Relaxed surfaces of Mg2HgAs2 (I41/acd)

Miller indices refer to the conventional cell with roughly a = 12.5 Å, c = 24.9 Å. A slab's termination, or an adsorbate's site, needn't be the most stable one. Unless it was free, the lattice is the bulk crystal's, which may come from another functional.

A (112) slab (64 As, 32 Hg and 64 Mg atoms), relaxed in r2SCAN with the first 80 atoms held:
160
Lattice="15.3678 0 0 0 17.7277 0 0 0 27.4493" pbc="T T F"
Mg 12.904 0.13 10.963
Mg 1.048 2.298 11.034
Mg 13 4.277 11.044
Mg 5.316 13.451 11.044
Mg 8.732 15.429 11.034
Mg 5.22 17.598 10.963
Mg 5.113 4.562 11.115
Mg 8.849 6.741 11.085
Mg 1.165 10.987 11.085
Mg 12.796 13.166 11.115
Mg 5.221 8.709 11.179
Mg 12.905 9.019 11.179
Hg 1.295 6.622 11.479
Hg 8.978 11.106 11.479
As 6.285 2.216 11.829
As 2.595 4.288 11.84
As 10.316 4.511 11.787
As 13.969 6.648 11.829
As 10.345 8.785 11.807
As 2.661 8.943 11.807
As 6.285 11.08 11.829
As 2.633 13.217 11.787
As 10.279 13.44 11.84
As 13.969 15.512 11.829
As 2.624 0.144 11.86
As 6.449 6.573 11.854
As 14.133 11.154 11.854
As 10.308 17.584 11.86
As 14.047 2.142 11.975
As 6.363 15.586 11.975
Hg 7.903 0.376 13.003
Mg 3.901 2.134 13.048
Hg 11.083 2.19 12.965
Hg 7.932 4.055 12.961
Mg 11.497 6.555 12.955
Mg 3.813 11.173 12.955
Hg 0.248 13.672 12.961
Hg 3.399 15.538 12.965
Mg 11.585 15.594 13.048
Hg 0.219 17.351 13.003
Mg 6.354 6.73 14.401
Hg 2.353 8.487 14.446
Hg 10.037 9.24 14.446
Mg 14.038 10.997 14.401
Mg 14.126 2.309 14.494
Hg 2.323 4.808 14.489
Hg 14.54 6.674 14.484
Hg 6.857 11.054 14.484
Hg 10.007 12.919 14.489
Mg 6.442 15.419 14.494
As 11.576 6.722 15.474
As 3.892 11.005 15.474
As 15.278 0.079 15.642
As 11.654 2.216 15.62
As 3.807 2.29 15.596
As 7.66 4.576 15.609
As 3.97 6.648 15.62
As 7.632 8.72 15.589
As 15.316 9.008 15.589
As 11.654 11.08 15.62
As 15.344 13.152 15.609
As 11.491 15.437 15.596
As 3.97 15.512 15.62
As 7.594 17.649 15.642
As 15.307 4.353 15.663
As 7.623 13.375 15.663
Hg 8.961 2.242 15.97
Hg 1.277 15.486 15.97
Mg 5.034 0.155 16.27
Mg 5.143 4.302 16.334
Mg 12.827 13.426 16.334
Mg 12.718 17.573 16.27
Mg 1.407 2.123 16.364
Mg 12.623 4.587 16.405
Mg 9.208 6.565 16.416
Mg 1.524 11.162 16.416
Mg 4.939 13.141 16.405
Mg 9.091 15.605 16.364
Mg 12.719 8.734 16.486
Mg 5.035 8.994 16.486
Mg 11.498 6.765 7.544
Mg 3.814 10.963 7.544
Mg 3.89 2.376 7.579
Mg 11.574 15.352 7.579
As 8.987 2.204 7.844
As 1.303 15.524 7.844
Hg 15.233 0.151 7.921
Hg 11.769 2.242 7.93
Hg 4.085 15.485 7.93
Hg 7.549 17.577 7.921
As 1.238 6.639 7.995
As 8.922 11.089 7.995
Hg 15.278 4.333 8.142
Hg 6.483 6.733 8.109
Hg 14.167 10.995 8.109
Hg 7.594 13.394 8.142
As 5.01 0.166 8.272
As 1.417 2.201 8.342
As 12.695 4.598 8.35
As 5.011 13.13 8.35
As 9.101 15.527 8.342
As 12.694 17.562 8.272
As 5.167 4.402 8.408
As 9.085 6.695 8.403
As 4.974 8.855 8.448
As 12.657 8.873 8.448
As 1.401 11.032 8.403
As 12.851 13.325 8.408
Mg 2.419 8.646 9.116
Mg 10.103 9.082 9.116
Mg 9.885 4.318 9.188
Mg 2.742 4.957 9.181
Mg 14.378 7.088 9.164
Mg 6.694 10.639 9.164
Mg 10.426 12.77 9.181
Mg 2.201 13.41 9.188
Mg 10.059 0.27 9.321
Mg 6.813 2.558 9.27
Mg 14.497 15.17 9.27
Mg 2.375 17.458 9.321
Mg 0.197 8.594 18.128
Mg 7.88 9.133 18.128
Mg 3.442 6.306 18.179
Mg 11.126 11.422 18.179
Mg 7.836 0.218 18.334
Mg 11.245 1.776 18.286
Mg 7.513 3.907 18.269
Mg 0.37 4.546 18.261
Mg 8.054 13.181 18.261
Mg 15.197 13.821 18.269
Mg 3.561 15.952 18.286
Mg 0.152 17.51 18.334
As 5.282 0.009 19.001
As 1.171 2.169 19.046
As 5.089 4.462 19.041
As 12.772 13.266 19.041
As 8.854 15.559 19.046
As 12.966 17.719 19.001
As 12.928 4.266 19.1
As 8.838 6.663 19.107
As 1.154 11.065 19.107
As 5.244 13.462 19.1
As 5.245 8.698 19.177
As 12.929 9.03 19.177
Hg 3.772 2.131 19.341
Hg 10.345 4.531 19.307
Hg 2.661 13.197 19.307
Hg 11.456 15.597 19.341
As 9.017 2.225 19.454
Hg 13.854 6.621 19.52
Hg 10.39 8.713 19.528
Hg 2.706 9.015 19.528
Hg 6.17 11.106 19.52
As 1.333 15.503 19.454
As 1.269 6.66 19.605
As 8.953 11.068 19.605
Mg 14.125 2.099 19.906
Mg 6.365 6.488 19.87
Mg 14.049 11.24 19.87
Mg 6.441 15.629 19.906

A (112) slab (64 As, 32 Hg and 64 Mg atoms), relaxed in r2SCAN:
160
Lattice="15.3678 0 0 0 17.7277 0 0 0 27.0838" pbc="T T F"
Mg 12.794 0.029 7.444
Mg 5.11 17.699 7.444
Mg 12.934 4.349 7.602
Mg 8.906 6.712 7.559
Mg 1.222 11.015 7.559
Mg 5.25 13.379 7.602
Mg 1.149 2.231 7.703
Mg 5.094 4.533 7.682
Mg 5.227 8.725 7.741
Mg 12.911 9.003 7.741
Mg 12.778 13.195 7.682
Mg 8.833 15.497 7.703
As 14.033 2.136 7.926
As 10.334 4.531 7.87
As 6.465 6.574 7.927
Hg 1.285 6.65 7.861
Hg 8.968 11.077 7.861
As 14.149 11.154 7.927
As 2.65 13.197 7.87
As 6.349 15.591 7.926
As 2.604 0.122 8.032
As 6.238 2.231 7.989
As 2.577 4.324 8.027
As 13.986 6.667 7.97
As 10.351 8.797 7.974
As 2.667 8.931 7.974
As 6.302 11.061 7.97
As 10.261 13.403 8.027
As 13.922 15.496 7.989
As 10.288 17.606 8.032
Hg 8.03 3.987 9.215
Hg 0.346 13.741 9.215
Hg 7.926 0.62 9.282
Hg 10.869 2.223 9.251
Mg 11.469 6.514 9.275
Mg 3.785 11.214 9.275
Hg 3.185 15.505 9.251
Hg 0.242 17.107 9.282
Mg 3.914 2.062 9.381
Mg 11.598 15.666 9.381
Mg 14.092 2.292 10.54
Mg 6.391 6.716 10.532
Mg 14.075 11.012 10.532
Mg 6.408 15.436 10.54
Hg 2.322 4.826 10.637
Hg 14.468 6.698 10.614
Hg 2.374 8.554 10.611
Hg 10.058 9.173 10.611
Hg 6.784 11.03 10.614
Hg 10.005 12.902 10.637
As 15.266 0.116 11.821
As 11.682 2.241 11.812
As 15.274 4.333 11.777
As 7.667 4.577 11.803
As 3.991 6.651 11.775
As 11.588 6.719 11.786
As 7.633 8.716 11.76
As 15.317 9.011 11.76
As 3.904 11.008 11.786
As 11.675 11.077 11.775
As 15.351 13.151 11.803
As 7.59 13.395 11.777
As 3.998 15.487 11.812
As 7.582 17.611 11.821
As 3.801 2.282 11.917
As 11.485 15.446 11.917
Hg 8.966 2.222 12.276
Hg 1.282 15.506 12.276
Mg 5.039 0.12 12.48
Mg 1.353 2.175 12.542
Mg 5.146 4.338 12.514
Mg 12.83 13.39 12.514
Mg 9.037 15.553 12.542
Mg 12.723 17.608 12.48
Mg 9.188 6.58 12.648
Mg 1.504 11.148 12.648
Mg 12.673 4.578 12.66
Mg 12.742 8.769 12.7
Mg 5.058 8.959 12.7
Mg 4.989 13.149 12.66
Mg 0.154 4.578 14.424
Mg 3.639 6.58 14.436
Mg 0.085 8.769 14.384
Mg 7.769 8.959 14.384
Mg 11.323 11.148 14.436
Mg 7.838 13.149 14.424
Mg 11.474 2.175 14.542
Mg 3.79 15.553 14.542
Mg 7.788 0.12 14.604
Mg 7.681 4.338 14.57
Mg 15.365 13.39 14.57
Mg 0.104 17.608 14.604
Hg 3.861 2.222 14.808
Hg 11.545 15.506 14.808
As 9.026 2.282 15.167
As 1.342 15.446 15.167
As 12.929 0.116 15.263
As 1.145 2.241 15.271
As 12.92 4.333 15.306
As 5.16 4.577 15.281
As 1.239 6.719 15.298
As 8.836 6.651 15.308
As 5.194 8.716 15.324
As 12.878 9.011 15.324
As 8.923 11.008 15.298
As 1.152 11.077 15.308
As 12.843 13.151 15.281
As 5.236 13.395 15.306
As 8.829 15.487 15.271
As 5.245 17.611 15.263
Hg 10.505 4.826 16.447
Hg 2.821 12.902 16.447
Mg 14.103 2.292 16.543
Hg 13.726 6.698 16.469
Hg 10.452 8.554 16.473
Hg 2.768 9.173 16.473
Hg 6.043 11.03 16.469
Mg 6.419 15.436 16.543
Mg 6.435 6.716 16.552
Mg 14.119 11.012 16.552
Mg 8.913 2.062 17.703
Mg 1.229 15.666 17.703
Hg 4.901 0.62 17.802
Hg 1.958 2.223 17.833
Mg 1.358 6.514 17.809
Mg 9.042 11.214 17.809
Hg 9.642 15.505 17.833
Hg 12.585 17.107 17.802
Hg 4.796 3.987 17.868
Hg 12.48 13.741 17.868
As 10.223 0.122 19.052
As 6.589 2.231 19.094
As 10.249 4.324 19.057
As 14.208 6.667 19.114
As 2.476 8.797 19.11
As 10.16 8.931 19.11
As 6.524 11.061 19.114
As 2.565 13.403 19.057
As 14.272 15.496 19.094
As 2.539 17.606 19.052
As 14.161 2.136 19.157
As 2.493 4.531 19.213
As 6.362 6.574 19.157
Hg 11.542 6.65 19.223
Hg 3.858 11.077 19.223
As 14.046 11.154 19.157
As 10.177 13.197 19.213
As 6.477 15.591 19.157
Mg 7.6 8.725 19.343
Mg 15.283 9.003 19.343
Mg 11.678 2.231 19.38
Mg 7.733 4.533 19.402
Mg 0.049 13.195 19.402
Mg 3.994 15.497 19.38
Mg 15.26 4.349 19.482
Mg 3.921 6.712 19.525
Mg 11.605 11.015 19.525
Mg 7.576 13.379 19.482
Mg 0.032 0.029 19.64
Mg 7.716 17.699 19.64

A (110) slab (64 As, 32 Hg and 64 Mg atoms), relaxed in r2SCAN with the first 80 atoms held:
160
Lattice="15.3678 0 0 -5.1428 14.4818 0 0 0 30.3014" pbc="T T F"
Mg 6.636 0.929 11.603
Mg 8.926 4.39 11.592
As 3.877 5.491 11.611
As -1.336 8.99 11.611
Mg 8.983 10.092 11.592
Mg -4.095 13.552 11.603
As 1.399 1.725 11.685
Hg 11.969 2.861 11.711
As 11.398 5.516 11.685
Hg -1.277 5.866 11.659
Hg 3.818 8.616 11.659
As 6.511 8.966 11.685
Hg 5.94 11.621 11.711
As 1.142 12.757 11.685
As 9.005 1.871 11.76
Mg 3.783 2.944 11.768
Mg 6.277 6.26 11.778
Mg 11.632 8.222 11.778
Mg -1.242 11.538 11.768
As 8.904 12.611 11.76
Hg -0.219 2.899 13.525
Hg 2.76 11.583 13.525
Mg 2.65 6.166 13.746
Mg -0.109 8.316 13.746
Mg 10.148 0.859 13.771
As 5.06 1.756 13.757
As 7.774 5.538 13.822
As 10.135 8.944 13.822
As -2.519 12.726 13.757
Mg 7.761 13.623 13.771
Mg 2.464 0.859 14.031
As 12.744 1.756 14.045
As 0.09 5.538 13.98
As 2.451 8.944 13.98
As 5.165 12.726 14.045
Mg 0.077 13.623 14.031
Mg 10.334 6.166 14.056
Mg 7.575 8.316 14.056
Hg 7.465 2.899 14.278
Hg 10.444 11.583 14.278
As 1.321 1.871 16.043
Mg 11.467 2.944 16.035
Mg -1.407 6.26 16.024
Mg 3.948 8.222 16.024
Mg 6.442 11.538 16.035
As 1.22 12.611 16.043
As 9.083 1.725 16.117
Hg 4.285 2.861 16.091
As 3.714 5.516 16.117
Hg 6.407 5.866 16.143
Hg 11.502 8.616 16.143
As -1.173 8.966 16.117
Hg -1.744 11.621 16.091
As 8.826 12.757 16.117
Mg 14.32 0.929 16.199
Mg 1.242 4.39 16.21
As 11.561 5.491 16.191
As 6.348 8.99 16.191
Mg 1.299 10.092 16.21
Mg 3.589 13.552 16.199
Hg 7.435 2.857 17.957
Hg 10.473 11.625 17.957
Mg 2.368 0.94 18.178
As 12.773 1.736 18.189
Mg 10.225 6.23 18.203
Mg 7.684 8.252 18.203
As 5.136 12.746 18.189
Mg 0.173 13.542 18.178
As 0.061 5.559 18.254
As 2.48 8.923 18.254
As 5.051 1.682 18.412
As -2.51 12.799 18.412
Mg 10.255 1.011 18.463
As 7.707 5.505 18.477
Mg 2.745 6.301 18.488
Mg -0.204 8.181 18.488
As 10.202 8.977 18.477
Mg 7.654 13.471 18.463
Hg 13.045 4.384 18.709
Hg 4.864 10.097 18.709
As 11.296 5.519 6.861
As 6.613 8.963 6.861
As 9.375 1.732 7.109
As 1.242 1.78 7.089
As 3.617 5.711 7.119
As -1.076 8.771 7.119
As 1.299 12.702 7.089
As 8.534 12.75 7.109
Mg 1.583 4.237 7.433
Mg 0.958 10.245 7.433
Mg 14.388 0.751 7.467
Mg 3.521 13.731 7.467
Mg 11.714 3.171 7.714
Hg 9.055 4.353 7.7
Mg -1.826 6.382 7.715
Mg 4.367 8.1 7.715
Hg 8.853 10.128 7.7
Mg 6.195 11.311 7.714
Hg 7.076 1.895 8.202
Hg 10.833 12.587 8.202
Hg 5.325 4.696 8.692
Hg -2.784 9.785 8.692
Mg 2.522 0.915 9.146
Mg 0.019 13.566 9.146
As -0.009 5.442 9.327
Mg 10.503 6.349 9.258
Mg 7.406 8.132 9.258
As 2.55 9.04 9.327
As 12.849 1.66 9.433
As 5.059 12.822 9.433
Hg 0.098 2.722 9.543
Hg 2.443 11.759 9.543
Mg 10.199 0.996 9.633
As 5.013 1.748 9.628
As 7.691 5.539 9.577
Mg 2.546 6.264 9.562
Mg -0.005 8.218 9.562
As 10.218 8.943 9.577
As -2.472 12.734 9.628
Mg 7.71 13.486 9.633
As 1.256 1.848 20.503
As 8.851 1.846 20.496
Mg 3.831 2.819 20.471
Mg 9.031 4.401 20.543
As 11.437 5.48 20.511
Mg 6.22 6.355 20.461
Mg 11.689 8.126 20.461
As 6.472 9.002 20.511
Mg 8.878 10.08 20.543
Mg -1.29 11.663 20.471
As 1.285 12.634 20.503
As 9.058 12.636 20.496
Mg 6.501 0.862 20.56
Hg 13.819 1.431 20.625
As 3.89 5.343 20.611
As -1.349 9.138 20.611
Hg 4.09 13.051 20.625
Mg -3.96 13.62 20.56
Hg 0.785 4.723 20.685
Hg 1.756 9.759 20.685
Mg 10.356 1.163 22.38
Mg 7.553 13.318 22.38
Mg 2.781 6.547 22.478
Mg -0.239 7.935 22.478
Mg 2.418 1.04 22.655
As 4.963 1.563 22.704
As 7.823 5.636 22.694
Mg 10.356 6.269 22.662
Mg 7.553 8.213 22.662
As 10.085 8.846 22.694
As -2.422 12.919 22.704
Mg 0.123 13.442 22.655
Hg 6.361 3.623 22.933
Hg -3.82 10.858 22.933
As 12.844 1.42 23.093
Hg 14.058 3.638 23.106
Hg 3.851 10.844 23.106
As 5.065 13.061 23.093
As 0.379 5.506 23.184
As 2.162 8.975 23.184

A (101) slab (32 As, 16 Hg and 32 Mg atoms), relaxed in r2SCAN with the first 34 atoms held:
80
Lattice="12.5354 0 0 -6.2677 14.0316 0 0 0 26.7016" pbc="T T F"
Mg -1.409 7.786 11.248
Mg 7.783 7.962 11.177
Hg 4.416 7.366 11.344
Mg 4.727 0.688 11.412
Mg 1.399 0.848 11.373
As -3.18 12.695 11.8
As 6.425 5.629 11.9
As -0.158 5.588 11.982
As 3.088 12.554 12.082
Mg 1.516 10.453 12.42
Hg 4.453 3.899 12.521
Mg -1.399 3.339 12.617
Mg 4.858 10.501 12.603
Mg 7.809 3.403 12.768
Hg -1.851 10.677 12.997
As 6.268 1.463 13.257
As -3.134 8.3 13.285
As 0 1.369 13.445
As 3.134 8.564 13.417
Hg 1.851 6.187 13.704
Mg 4.727 13.461 13.934
Mg 7.677 6.363 14.098
Mg 1.399 13.526 14.085
Hg -4.453 12.965 14.181
Mg -1.516 6.412 14.281
As 9.448 4.311 14.62
As 0.158 11.277 14.719
As 6.11 11.235 14.802
As 3.18 4.17 14.902
Mg 4.869 1.985 15.329
Mg 1.541 2.144 15.289
Hg 8.119 9.499 15.357
Mg 4.752 8.903 15.525
Mg 1.409 9.078 15.454
As 3.054 10.863 7.175
As 6.445 4.254 7.277
Mg 4.591 5.675 7.9
Hg 1.42 12.504 8.166
Hg 4.833 12.325 8.359
Mg 5.219 2.601 8.667
Mg 4.453 9.23 8.786
Mg 1.498 9.275 8.796
As -5.845 14.02 8.839
As 5.966 0.089 9.052
As 2.9 7.118 9.056
As -3.128 7.11 9.304
Mg 7.627 5.146 9.379
Hg 11.11 1.361 9.849
Mg -1.894 5.085 10.004
Mg -1.371 11.975 10.053
As 3.174 2.669 10.435
Mg -5.2 11.959 10.376
As 9.287 2.933 10.542
Hg 1.923 4.977 10.476
As 6.161 9.779 10.493
As -0.144 9.884 10.553
Hg 8.031 0.355 10.798
Hg 10.772 2.478 15.903
As 0.144 6.98 16.148
As 6.375 7.086 16.209
Hg -1.923 11.888 16.225
As 3.248 13.932 16.16
As 3.094 0.164 16.266
Mg 5.2 4.905 16.326
Mg 1.371 4.89 16.648
Mg 1.894 11.78 16.697
Hg 7.693 1.472 16.852
Mg 4.908 11.718 17.323
As 3.128 9.754 17.398
As 0.301 2.744 17.649
As -2.9 9.747 17.645
As 5.845 2.844 17.863
Mg -1.498 7.59 17.905
Mg 8.082 7.635 17.915
Mg 1.049 0.232 18.034
Hg 7.703 4.539 18.343
Hg -1.42 4.361 18.536
Mg -4.591 11.19 18.802
As 6.09 12.611 19.425
As 9.482 6.001 19.527
